Relaxed structures from a DFT study of the Σ29 (520)[001] symmetric tilt grain boundary in bcc Ta

They can include metastable forms and reference structures, such as a clean host or a free molecule. Learned potentials proposed many of the starting structures, and made any amorphous part.

One form of the boundary (Ta90), relaxed in r2SCAN:
90
Lattice="3.3048 0 0 0 17.797 0 0 0 28.0959" pbc="T T T"
Ta 1.653 8.605 0.323
Ta 0.001 3.34 0.788
Ta 1.653 15.994 0.883
Ta 0.001 10.78 1.128
Ta 1.653 5.48 1.722
Ta 0.001 0.335 1.926
Ta 1.653 12.95 2.031
Ta 0.001 7.639 2.488
Ta 1.653 2.478 2.958
Ta 0.001 15.114 3.019
Ta 1.653 9.853 3.263
Ta 0.001 4.585 3.939
Ta 0.001 12.036 4.131
Ta 1.653 17.226 4.059
Ta 1.653 6.71 4.743
Ta 0.001 1.531 5.066
Ta 1.653 14.146 5.089
Ta 0 8.927 5.344
Ta 0.002 16.278 6.128
Ta 1.653 3.667 6.152
Ta 1.653 11.107 6.172
Ta 0 5.999 7.096
Ta 1.653 0.897 7.293
Ta 0 13.545 7.296
Ta 1.652 8.358 7.431
Ta 1.652 11.739 8.689
Ta 3.304 16.89 8.72
Ta 1.651 4.371 8.792
Ta 3.304 9.533 9.329
Ta 3.304 2.136 9.489
Ta 1.652 14.73 9.506
Ta 1.652 7.233 9.96
Ta 3.304 12.676 10.636
Ta 1.651 0.059 10.678
Ta 3.304 5.151 10.883
Ta 1.652 10.41 11.474
Ta 1.652 3.03 11.741
Ta 3.304 15.691 11.67
Ta 3.304 8.221 12.208
Ta 1.651 13.56 12.715
Ta 3.304 0.921 12.8
Ta 1.651 6.086 13.025
Ta 3.304 11.37 13.602
Ta 1.651 16.584 13.818
Ta 3.304 3.93 13.945
Ta 1.652 9.192 14.371
Ta 3.304 14.457 14.836
Ta 1.651 1.803 14.931
Ta 3.304 7.017 15.176
Ta 1.652 12.317 15.77
Ta 3.304 17.462 15.974
Ta 1.651 4.847 16.078
Ta 3.304 10.158 16.536
Ta 1.652 15.319 17.006
Ta 3.304 2.683 17.067
Ta 1.652 7.944 17.311
Ta 3.304 13.212 17.987
Ta 1.651 0.571 18.107
Ta 3.304 5.761 18.179
Ta 1.652 11.087 18.791
Ta 1.651 3.651 19.137
Ta 3.304 16.266 19.114
Ta 3.304 8.87 19.392
Ta 3.303 1.519 20.176
Ta 1.652 6.69 20.22
Ta 1.652 14.13 20.2
Ta 0 11.798 21.144
Ta 0 4.252 21.343
Ta 1.652 16.9 21.341
Ta 1.652 9.439 21.479
Ta 1.653 6.058 22.737
Ta 0.001 0.907 22.768
Ta 1.653 13.426 22.84
Ta 0 8.264 23.377
Ta 0.001 15.661 23.537
Ta 1.653 3.067 23.554
Ta 1.653 10.564 24.008
Ta 0.001 5.121 24.684
Ta 1.653 17.738 24.726
Ta 0.001 12.646 24.931
Ta 1.653 7.387 25.522
Ta 0.001 2.106 25.718
Ta 1.653 14.767 25.789
Ta 0.001 9.576 26.256
Ta 1.653 4.237 26.763
Ta 0.001 16.876 26.848
Ta 1.653 11.711 27.073
Ta 0.001 6.427 27.65
Ta 1.653 1.213 27.866
Ta 0.001 13.867 27.993

One form of the boundary (Ta90), relaxed in r2SCAN:
90
Lattice="3.3048 0 0 0 17.797 0 0 0 28.0964" pbc="T T T"
Ta 1.652 8.222 0.315
Ta 3.304 3.03 0.782
Ta 1.652 15.692 0.853
Ta 3.304 10.411 1.048
Ta 1.652 5.152 1.639
Ta 3.304 0.059 1.845
Ta 1.652 12.676 1.886
Ta 3.304 7.233 2.562
Ta 1.652 2.138 3.035
Ta 3.304 14.73 3.017
Ta 1.652 9.534 3.194
Ta 3.304 4.373 3.731
Ta 3.304 11.74 3.834
Ta 1.652 16.89 3.803
Ta 0 8.358 5.091
Ta 3.304 0.896 5.231
Ta 1.652 13.547 5.226
Ta 1.652 5.998 5.429
Ta 0.001 3.665 6.37
Ta 0 11.106 6.35
Ta 1.652 16.277 6.396
Ta 1.653 8.926 7.179
Ta 0 14.144 7.434
Ta 1.653 1.529 7.458
Ta 0.001 6.709 7.781
Ta 1.653 12.035 8.392
Ta 0 17.225 8.465
Ta 1.653 4.584 8.584
Ta 0.001 9.852 9.259
Ta 1.653 15.113 9.504
Ta 0.001 2.477 9.565
Ta 1.653 7.638 10.034
Ta 0.001 12.949 10.493
Ta 1.653 0.333 10.597
Ta 0.001 5.479 10.801
Ta 1.653 10.779 11.395
Ta 0.001 15.993 11.64
Ta 1.653 3.339 11.735
Ta 0.001 8.604 12.2
Ta 1.653 13.866 12.626
Ta 0.001 1.212 12.754
Ta 1.653 6.426 12.969
Ta 0.001 11.71 13.546
Ta 1.653 16.875 13.772
Ta 0.001 4.236 13.856
Ta 1.653 9.575 14.363
Ta 0.001 14.767 14.831
Ta 1.653 2.105 14.902
Ta 0.001 7.386 15.096
Ta 1.653 12.645 15.687
Ta 1.653 5.121 15.935
Ta 0.001 17.738 15.893
Ta 0.001 10.564 16.61
Ta 0.001 3.067 17.066
Ta 1.653 15.659 17.083
Ta 1.653 8.263 17.242
Ta 0 13.424 17.779
Ta 1.653 0.907 17.851
Ta 0.001 6.057 17.883
Ta 0 9.439 19.14
Ta 1.653 4.25 19.274
Ta 0 16.901 19.279
Ta 1.652 11.799 19.477
Ta 1.652 1.52 20.444
Ta 0 6.691 20.399
Ta 3.304 14.132 20.419
Ta 1.652 8.871 21.227
Ta 0 3.653 21.482
Ta 1.652 16.268 21.506
Ta 3.304 11.088 21.829
Ta 1.652 5.762 22.44
Ta 3.304 0.572 22.513
Ta 1.652 13.213 22.633
Ta 3.304 7.945 23.308
Ta 1.652 2.684 23.552
Ta 3.304 15.32 23.613
Ta 1.652 10.159 24.083
Ta 3.304 4.848 24.541
Ta 1.652 17.464 24.646
Ta 3.304 12.318 24.849
Ta 1.652 7.018 25.443
Ta 3.304 1.804 25.688
Ta 1.652 14.458 25.783
Ta 3.304 9.193 26.248
Ta 1.651 3.931 26.674
Ta 3.304 16.585 26.802
Ta 1.652 11.371 27.017
Ta 3.304 6.087 27.594
Ta 1.652 0.922 27.82
Ta 3.304 13.561 27.904

One form of the boundary (Ta90), relaxed in r2SCAN:
90
Lattice="3.3048 0 0 0 17.797 0 0 0 28.0972" pbc="T T T"
Ta 0 13.138 0.44
Ta 1.652 7.98 0.526
Ta 0 2.815 0.75
Ta 1.652 15.328 1.327
Ta 0 10.114 1.543
Ta 1.652 4.971 1.671
Ta 0 17.506 2.096
Ta 1.652 12.241 2.561
Ta 0 7.098 2.657
Ta 1.652 1.883 2.901
Ta 0 14.38 3.495
Ta 1.652 9.235 3.7
Ta 0 4.054 3.803
Ta 1.652 16.539 4.262
Ta 0 11.379 4.732
Ta 1.652 6.218 4.793
Ta 0 0.956 5.036
Ta 1.652 13.485 5.711
Ta 0 8.33 5.833
Ta 1.652 3.14 5.904
Ta 0 15.609 6.517
Ta 1.652 10.431 6.839
Ta 0 5.249 6.863
Ta 1.652 0.03 7.116
Ta 0 2.21 7.944
Ta 1.652 7.38 7.901
Ta 0 12.567 7.924
Ta 1.652 14.899 8.873
Ta 1.652 4.648 9.071
Ta 0 9.796 9.067
Ta 0 17.26 9.204
Ta 0 2.838 10.461
Ta 1.652 7.989 10.494
Ta 0 13.266 10.566
Ta 1.652 0.632 11.104
Ta 0 5.829 11.279
Ta 1.652 11.032 11.265
Ta 0 16.127 11.732
Ta 1.652 3.774 12.41
Ta 0 8.954 12.453
Ta 1.652 14.048 12.657
Ta 0 1.509 13.249
Ta 1.652 6.79 13.444
Ta 0 11.926 13.516
Ta 1.652 17.117 13.981
Ta 0 4.659 14.489
Ta 1.652 9.817 14.574
Ta 0 14.982 14.799
Ta 1.652 2.469 15.376
Ta 0 7.683 15.592
Ta 1.652 12.826 15.72
Ta 0 0.291 16.144
Ta 1.652 5.556 16.61
Ta 0 10.699 16.705
Ta 1.652 15.914 16.95
Ta 0 3.417 17.544
Ta 1.652 8.562 17.748
Ta 0 13.743 17.852
Ta 1.652 1.258 18.311
Ta 0 6.418 18.78
Ta 1.652 11.579 18.841
Ta 0 16.841 19.085
Ta 1.652 4.312 19.76
Ta 0 9.467 19.881
Ta 1.652 14.657 19.952
Ta 0 2.188 20.565
Ta 1.652 7.366 20.888
Ta 0 12.548 20.912
Ta 1.652 17.767 21.165
Ta 1.652 10.417 21.95
Ta 0 5.23 21.973
Ta 0 15.587 21.993
Ta 1.652 2.898 22.921
Ta 0 8.001 23.116
Ta 1.652 13.149 23.119
Ta 0 0.537 23.252
Ta 1.652 9.808 24.542
Ta 0 14.959 24.51
Ta 0 4.531 24.614
Ta 1.652 17.165 25.153
Ta 1.652 6.765 25.314
Ta 0 11.968 25.328
Ta 0 1.67 25.78
Ta 0 8.843 26.501
Ta 1.652 14.023 26.458
Ta 1.652 3.749 26.705
Ta 0 16.288 27.298
Ta 1.652 11.007 27.492
Ta 0 5.871 27.564
Ta 1.652 0.68 28.029

One form of the boundary (Ta96), relaxed in r2SCAN:
96
Lattice="3.3048 0 0 0 17.797 0 0 0 29.9286" pbc="T T T"
Ta 2.479 16.083 0.092
Ta 0.826 10.904 0.394
Ta 2.479 5.721 0.471
Ta 0.826 0.411 0.909
Ta 2.479 13.022 1.424
Ta 0.827 7.863 1.531
Ta 2.479 2.57 1.672
Ta 0.826 15.141 2.25
Ta 0.827 4.839 2.534
Ta 2.479 10.045 2.51
Ta 2.479 17.215 3.169
Ta 2.479 6.899 3.679
Ta 0.826 12.133 3.681
Ta 0.827 1.699 3.82
Ta 2.479 14.377 4.361
Ta 2.479 3.897 4.472
Ta 0.827 9.065 4.451
Ta 2.479 0.517 5.717
Ta 0.826 5.698 5.864
Ta 2.479 10.873 5.87
Ta 0.827 15.964 6.097
Ta 2.478 3.258 6.983
Ta 0.825 8.439 7.032
Ta 2.479 13.641 7.01
Ta 0.826 1.08 7.82
Ta 2.478 6.303 8.06
Ta 0.826 11.507 8.091
Ta 2.479 16.676 8.437
Ta 0.826 4.195 9.018
Ta 2.478 9.401 9.086
Ta 0.826 14.562 9.242
Ta 2.479 2.013 9.903
Ta 0.826 7.28 10.112
Ta 2.479 12.463 10.196
Ta 0.826 17.606 10.693
Ta 2.478 5.101 11.119
Ta 0.826 10.305 11.212
Ta 2.479 15.465 11.479
Ta 0.826 2.926 12.033
Ta 2.478 8.151 12.237
Ta 0.826 13.34 12.375
Ta 2.479 0.775 12.869
Ta 0.826 6.011 13.236
Ta 2.478 11.197 13.349
Ta 0.826 16.429 13.688
Ta 2.478 3.87 14.168
Ta 0.826 9.048 14.353
Ta 2.478 14.275 14.517
Ta 0.826 1.714 15.057
Ta 2.478 6.893 15.359
Ta 0.826 12.076 15.435
Ta 2.478 17.386 15.873
Ta 0.826 4.775 16.388
Ta 2.478 9.934 16.495
Ta 0.826 15.227 16.636
Ta 2.478 2.656 17.214
Ta 0.826 7.752 17.474
Ta 2.478 12.958 17.499
Ta 0.826 0.582 18.134
Ta 2.478 5.664 18.646
Ta 0.826 10.898 18.643
Ta 2.478 16.098 18.784
Ta 0.826 3.42 19.326
Ta 2.478 8.732 19.415
Ta 0.826 13.9 19.436
Ta 0.826 17.28 20.681
Ta 0.826 6.924 20.834
Ta 2.478 12.099 20.829
Ta 2.478 1.833 21.061
Ta 0.827 14.539 21.947
Ta 0.826 4.156 21.974
Ta 2.48 9.358 21.996
Ta 2.478 16.717 22.784
Ta 0.827 11.494 23.025
Ta 2.479 6.29 23.056
Ta 0.826 1.121 23.401
Ta 2.479 13.602 23.982
Ta 0.826 8.396 24.05
Ta 2.479 3.235 24.206
Ta 0.826 15.784 24.868
Ta 2.479 10.517 25.077
Ta 0.826 5.334 25.16
Ta 2.479 0.191 25.657
Ta 0.826 12.696 26.084
Ta 2.479 7.492 26.177
Ta 0.826 2.332 26.444
Ta 2.479 14.871 26.997
Ta 0.826 9.646 27.201
Ta 2.479 4.457 27.339
Ta 0.826 17.022 27.833
Ta 2.479 11.786 28.2
Ta 0.826 6.6 28.313
Ta 2.479 1.368 28.652
Ta 0.826 13.927 29.132
Ta 2.479 8.749 29.317
Ta 0.826 3.522 29.482

One form of the boundary (Ta98), relaxed in r2SCAN:
98
Lattice="3.3048 0 0 0 17.797 0 0 0 30.5548" pbc="T T T"
Ta 0 10.78 0.309
Ta 1.652 5.438 0.739
Ta 0 0.287 0.95
Ta 1.652 12.952 1.166
Ta 0 7.605 1.617
Ta 1.652 2.395 1.943
Ta 0 15.083 2.117
Ta 1.652 9.818 2.415
Ta 0 4.532 2.9
Ta 1.652 17.205 3.112
Ta 0 12.05 3.276
Ta 1.652 6.659 3.76
Ta 0 1.501 4.173
Ta 1.652 14.181 4.289
Ta 0 8.855 4.505
Ta 1.652 3.601 5.049
Ta 1.652 11.15 5.337
Ta 0 16.336 5.253
Ta 0 5.677 5.988
Ta 1.652 0.608 6.434
Ta 0 13.212 6.458
Ta 1.652 7.989 6.641
Ta 0 2.823 7.156
Ta 1.652 15.378 7.226
Ta 0 10.203 7.267
Ta 0 6.797 8.516
Ta 1.652 12.014 8.656
Ta 0 17.173 8.66
Ta 1.652 4.443 8.857
Ta 0 2.122 9.808
Ta 0 9.556 9.769
Ta 1.652 14.748 9.823
Ta 1.652 7.373 10.6
Ta 0 12.611 10.853
Ta 1.652 17.789 10.901
Ta 0 5.151 11.208
Ta 1.652 10.497 11.799
Ta 0 15.697 11.901
Ta 1.652 3.035 12.031
Ta 0 8.305 12.666
Ta 1.652 13.589 12.922
Ta 0 0.947 13.018
Ta 1.652 6.071 13.448
Ta 0 11.415 13.895
Ta 1.652 16.611 14.05
Ta 0 3.918 14.259
Ta 1.652 9.22 14.781
Ta 0 14.487 15.063
Ta 1.652 1.809 15.213
Ta 0 7.017 15.587
Ta 1.652 12.359 16.017
Ta 0 17.51 16.228
Ta 1.652 4.845 16.443
Ta 0 10.192 16.894
Ta 1.652 15.402 17.22
Ta 0 2.714 17.394
Ta 1.652 7.979 17.692
Ta 0 13.265 18.177
Ta 1.652 0.592 18.39
Ta 0 5.747 18.554
Ta 1.652 11.138 19.037
Ta 0 16.296 19.45
Ta 1.652 3.616 19.566
Ta 0 8.942 19.782
Ta 1.652 14.196 20.326
Ta 0 1.461 20.531
Ta 1.652 6.647 20.614
Ta 0 12.12 21.266
Ta 0 4.585 21.735
Ta 1.652 17.189 21.711
Ta 1.652 9.808 21.918
Ta 0 14.974 22.434
Ta 1.652 2.419 22.503
Ta 0 7.594 22.545
Ta 0 11 23.794
Ta 0 0.624 23.937
Ta 1.652 5.783 23.933
Ta 1.652 13.354 24.135
Ta 0 8.241 25.047
Ta 1.652 3.049 25.1
Ta 0 15.675 25.085
Ta 1.652 10.424 25.877
Ta 0 5.186 26.13
Ta 1.652 0.008 26.178
Ta 0 12.646 26.485
Ta 1.652 7.3 27.076
Ta 0 2.1 27.179
Ta 1.652 14.762 27.308
Ta 0 9.492 27.943
Ta 1.652 4.208 28.2
Ta 0 16.85 28.296
Ta 1.652 11.726 28.725
Ta 0 6.382 29.173
Ta 1.652 1.186 29.328
Ta 0 13.879 29.536
Ta 1.652 8.577 30.058
Ta 0 3.31 30.34
Ta 1.652 15.988 30.491

The cleaved cell (Ta90), relaxed in r2SCAN:
90
Lattice="3.3048 0 0 0 17.797 0 0 0 41.0959" pbc="T T F"
Ta 1.653 11.132 7.065
Ta 0 16.328 7.334
Ta 1.653 3.738 7.575
Ta 0 9.008 7.717
Ta 1.653 14.191 8.011
Ta 0 1.59 8.259
Ta 1.653 6.841 8.564
Ta 0 12.012 8.983
Ta 1.653 17.182 9.247
Ta 0 4.598 9.478
Ta 1.653 9.828 9.825
Ta 0 15.045 10.149
Ta 1.653 2.447 10.372
Ta 0 7.691 10.689
Ta 1.653 12.926 11.137
Ta 0 0.3 11.397
Ta 1.653 5.527 11.61
Ta 0 10.777 12.031
Ta 1.653 15.955 12.365
Ta 0 3.344 12.556
Ta 1.653 8.626 12.862
Ta 0 13.834 13.281
Ta 1.653 1.194 13.506
Ta 0 6.453 13.714
Ta 1.653 11.7 14.204
Ta 0 16.851 14.492
Ta 1.653 4.25 14.617
Ta 0 9.584 15.031
Ta 1.653 14.735 15.516
Ta 0 2.103 15.652
Ta 1.653 7.419 15.808
Ta 0 12.629 16.37
Ta 1.653 17.712 16.618
Ta 0 5.138 16.675
Ta 1.653 10.556 17.292
Ta 1.653 3.067 17.814
Ta 0 15.632 17.784
Ta 0 8.288 17.946
Ta 1.653 13.409 18.474
Ta 0 0.89 18.564
Ta 1.653 6.082 18.608
Ta 1.653 9.441 19.851
Ta 0 4.262 19.988
Ta 1.653 16.881 19.988
Ta 0 11.783 20.183
Ta 1.653 6.697 21.124
Ta 1.653 14.113 21.126
Ta 0 1.516 21.151
Ta 0 8.877 21.941
Ta 1.653 3.649 22.183
Ta 0 16.248 22.219
Ta 1.653 11.085 22.549
Ta 1.653 0.545 23.213
Ta 0 5.761 23.151
Ta 0 13.187 23.355
Ta 1.653 7.953 24.021
Ta 0 2.655 24.234
Ta 1.653 15.271 24.324
Ta 0 10.161 24.806
Ta 1.653 4.834 25.231
Ta 0 17.409 25.344
Ta 1.653 12.291 25.595
Ta 0 7.029 26.142
Ta 1.653 1.759 26.364
Ta 0 14.399 26.525
Ta 1.653 9.209 26.967
Ta 0 3.901 27.328
Ta 1.653 16.499 27.505
Ta 0 11.352 27.816
Ta 1.653 6.067 28.249
Ta 0 0.824 28.46
Ta 1.653 13.463 28.701
Ta 0 8.239 29.093
Ta 1.653 2.984 29.428
Ta 0 15.59 29.642
Ta 1.653 10.419 29.968
Ta 0 5.148 30.402
Ta 1.653 17.721 30.671
Ta 0 12.539 30.923
Ta 1.653 7.297 31.28
Ta 0 2.067 31.564
Ta 1.653 14.673 31.811
Ta 0 9.489 32.116
Ta 1.653 4.306 32.516
Ta 0 16.871 32.795
Ta 1.653 11.681 33.059
Ta 0 6.476 33.376
Ta 1.653 1.22 33.473
Ta 0 13.823 33.732
Ta 1.653 8.608 34.031

The cleaved cell (Ta90), relaxed in r2SCAN:
90
Lattice="3.3048 0 0 0 17.797 0 0 0 41.0959" pbc="T T F"
Ta 1.653 1.091 6.762
Ta 1.653 11.692 7.419
Ta 0 16.823 7.458
Ta 1.653 4.189 7.89
Ta 0 9.578 8.066
Ta 1.653 14.727 8.369
Ta 0 2.069 8.665
Ta 1.653 7.403 8.899
Ta 0 12.578 9.34
Ta 1.653 17.721 9.576
Ta 0 5.216 9.764
Ta 1.653 10.42 10.189
Ta 0 15.6 10.519
Ta 1.653 3.046 10.738
Ta 0 8.277 11.033
Ta 1.653 13.489 11.503
Ta 0 0.855 11.749
Ta 1.653 6.115 11.905
Ta 0 11.348 12.401
Ta 1.653 16.516 12.681
Ta 0 3.932 12.87
Ta 1.653 9.209 13.198
Ta 0 14.408 13.671
Ta 1.653 1.773 13.835
Ta 0 7.036 14.032
Ta 1.653 12.297 14.604
Ta 0 17.426 14.844
Ta 1.653 4.852 14.945
Ta 0 10.162 15.372
Ta 1.653 15.288 15.862
Ta 0 2.662 15.961
Ta 1.653 7.951 16.157
Ta 0 13.193 16.837
Ta 1.653 0.549 16.989
Ta 0 5.756 17.028
Ta 1.653 11.092 17.639
Ta 1.653 3.649 18.01
Ta 0 16.249 17.974
Ta 0 8.881 18.229
Ta 0 1.531 19.05
Ta 1.653 6.704 19.054
Ta 1.653 14.125 19.058
Ta 0 11.796 20.03
Ta 0 4.291 20.193
Ta 1.653 16.909 20.195
Ta 1.653 9.452 20.308
Ta 0 0.911 21.637
Ta 1.653 6.105 21.575
Ta 1.653 13.452 21.707
Ta 0 8.316 22.213
Ta 1.653 3.094 22.378
Ta 0 15.675 22.405
Ta 1.653 10.592 22.867
Ta 0 5.166 23.513
Ta 1.653 17.746 23.592
Ta 0 12.664 23.8
Ta 1.653 7.457 24.356
Ta 0 2.13 24.549
Ta 1.653 14.766 24.673
Ta 0 9.626 25.125
Ta 1.653 4.266 25.567
Ta 0 16.877 25.705
Ta 1.653 11.743 25.969
Ta 0 6.487 26.452
Ta 1.653 1.214 26.701
Ta 0 13.872 26.901
Ta 1.653 8.682 27.28
Ta 0 3.366 27.657
Ta 1.653 15.986 27.839
Ta 0 10.837 28.163
Ta 1.653 5.55 28.572
Ta 0 0.332 28.85
Ta 1.653 12.956 29.052
Ta 0 7.743 29.395
Ta 1.653 2.476 29.811
Ta 0 15.099 30.035
Ta 1.653 9.895 30.306
Ta 0 4.614 30.7
Ta 1.653 17.253 30.996
Ta 0 12.028 31.259
Ta 1.653 6.804 31.551
Ta 0 1.635 31.951
Ta 1.653 14.155 32.148
Ta 0 8.966 32.454
Ta 1.653 3.782 32.802
Ta 0 16.304 32.91
Ta 1.653 11.148 33.405
Ta 0 5.915 33.631
Ta 0 13.26 34.076
Ta 1.653 8.006 34.334

The cleaved cell (Ta90), relaxed in r2SCAN under constraints:
90
Lattice="3.3048 0 0 0 17.797 0 0 0 41.0959" pbc="T T F"
Ta 1.652 11.728 7.084
Ta 0 16.883 7.305
Ta 1.652 4.313 7.522
Ta 0 9.607 7.73
Ta 1.652 14.757 8.008
Ta 0 2.167 8.197
Ta 1.652 7.438 8.548
Ta 0 12.597 9.011
Ta 1.652 17.752 9.207
Ta 0 5.185 9.422
Ta 1.652 10.428 9.852
Ta 0 15.622 10.14
Ta 1.652 3.027 10.3
Ta 0 8.278 10.682
Ta 1.652 13.517 11.174
Ta 0 0.879 11.342
Ta 1.652 6.105 11.562
Ta 0 11.366 12.067
Ta 1.652 16.549 12.339
Ta 0 3.932 12.481
Ta 1.652 9.213 12.853
Ta 0 14.457 13.33
Ta 1.652 1.803 13.425
Ta 0 7.017 13.67
Ta 1.652 12.317 14.264
Ta 0 17.462 14.469
Ta 1.652 4.847 14.573
Ta 0 10.158 15.03
Ta 1.652 15.319 15.5
Ta 0 2.683 15.561
Ta 1.652 7.944 15.805
Ta 0 13.212 16.481
Ta 1.652 0.571 16.601
Ta 0 5.761 16.673
Ta 1.652 11.087 17.285
Ta 1.652 3.651 17.631
Ta 0 16.266 17.608
Ta 0 8.87 17.886
Ta 0 1.519 18.67
Ta 1.652 6.69 18.714
Ta 1.652 14.13 18.694
Ta 0 11.798 19.638
Ta 0 4.252 19.838
Ta 1.652 16.9 19.835
Ta 1.652 9.439 19.973
Ta 1.652 6.058 21.231
Ta 0 0.907 21.262
Ta 1.652 13.426 21.334
Ta 0 8.264 21.871
Ta 1.652 3.067 22.048
Ta 0 15.661 22.031
Ta 1.652 10.564 22.502
Ta 0 5.121 23.178
Ta 1.652 17.738 23.22
Ta 0 12.646 23.425
Ta 1.652 7.387 24.016
Ta 0 2.106 24.212
Ta 1.652 14.767 24.283
Ta 0 9.576 24.75
Ta 1.652 4.237 25.257
Ta 0 16.876 25.342
Ta 1.652 11.711 25.567
Ta 0 6.427 26.144
Ta 1.652 1.213 26.36
Ta 0 13.867 26.487
Ta 1.652 8.605 26.913
Ta 0 3.34 27.338
Ta 1.652 15.961 27.479
Ta 0 10.782 27.77
Ta 1.652 5.505 28.266
Ta 0 0.281 28.461
Ta 1.652 12.907 28.65
Ta 0 7.678 29.071
Ta 1.652 2.429 29.44
Ta 0 15.033 29.604
Ta 1.652 9.854 29.927
Ta 0 4.588 30.417
Ta 1.652 17.163 30.658
Ta 0 11.978 30.871
Ta 1.652 6.744 31.271
Ta 0 1.507 31.569
Ta 1.652 14.109 31.766
Ta 0 8.938 32.088
Ta 1.652 3.754 32.525
Ta 0 16.304 32.769
Ta 1.652 11.124 33.015
Ta 0 5.932 33.373
Ta 1.652 0.649 33.468
Ta 0 13.264 33.687
Ta 1.652 8.066 34.012

The cleaved cell (Ta90), relaxed in r2SCAN under constraints:
90
Lattice="3.3048 0 0 0 17.797 0 0 0 41.0959" pbc="T T F"
Ta 1.652 1.092 6.746
Ta 1.652 11.72 7.454
Ta 0 16.828 7.454
Ta 1.652 4.21 7.877
Ta 0 9.607 8.097
Ta 1.652 14.739 8.387
Ta 0 2.087 8.64
Ta 1.652 7.432 8.913
Ta 0 12.598 9.381
Ta 1.652 17.737 9.563
Ta 0 5.239 9.751
Ta 1.652 10.442 10.228
Ta 0 15.622 10.529
Ta 1.652 3.065 10.712
Ta 0 8.295 11.056
Ta 1.652 13.517 11.54
Ta 0 0.879 11.724
Ta 1.652 6.127 11.9
Ta 0 11.367 12.441
Ta 1.652 16.55 12.683
Ta 0 3.95 12.848
Ta 1.652 9.213 13.228
Ta 0 14.457 13.703
Ta 1.652 1.803 13.798
Ta 0 7.017 14.043
Ta 1.652 12.317 14.637
Ta 0 17.462 14.841
Ta 1.652 4.847 14.945
Ta 0 10.158 15.403
Ta 0 2.683 15.934
Ta 1.652 15.319 15.873
Ta 1.652 7.944 16.178
Ta 0 13.212 16.854
Ta 1.652 0.571 16.974
Ta 0 5.761 17.045
Ta 1.652 11.087 17.657
Ta 1.652 3.651 18.003
Ta 0 16.266 17.98
Ta 0 8.87 18.258
Ta 0 1.519 19.042
Ta 1.652 6.69 19.087
Ta 1.652 14.13 19.067
Ta 0 11.798 20.011
Ta 0 4.252 20.21
Ta 1.652 16.9 20.207
Ta 1.652 9.439 20.345
Ta 0 0.907 21.635
Ta 1.652 6.058 21.603
Ta 1.652 13.426 21.707
Ta 0 8.264 22.243
Ta 1.652 3.067 22.42
Ta 0 15.661 22.404
Ta 1.652 10.564 22.875
Ta 0 5.121 23.551
Ta 1.652 17.738 23.593
Ta 0 12.646 23.798
Ta 1.652 7.387 24.389
Ta 0 2.106 24.585
Ta 1.652 14.767 24.655
Ta 0 9.576 25.122
Ta 1.652 4.237 25.63
Ta 0 16.876 25.715
Ta 1.652 11.711 25.94
Ta 0 6.427 26.517
Ta 1.652 1.213 26.732
Ta 0 13.867 26.86
Ta 1.652 8.605 27.285
Ta 0 3.335 27.718
Ta 1.652 15.968 27.834
Ta 0 10.793 28.137
Ta 1.652 5.508 28.635
Ta 0 0.305 28.869
Ta 1.652 12.924 29.014
Ta 0 7.705 29.423
Ta 1.652 2.437 29.867
Ta 0 15.066 30.015
Ta 1.652 9.866 30.295
Ta 0 4.575 30.761
Ta 1.652 17.214 31.007
Ta 0 11.996 31.23
Ta 1.652 6.775 31.587
Ta 0 1.596 31.997
Ta 1.652 14.118 32.121
Ta 0 8.949 32.458
Ta 1.652 3.753 32.856
Ta 0 16.26 32.917
Ta 1.652 11.129 33.39
Ta 0 5.904 33.671
Ta 0 13.244 34.055
Ta 1.652 8.004 34.35
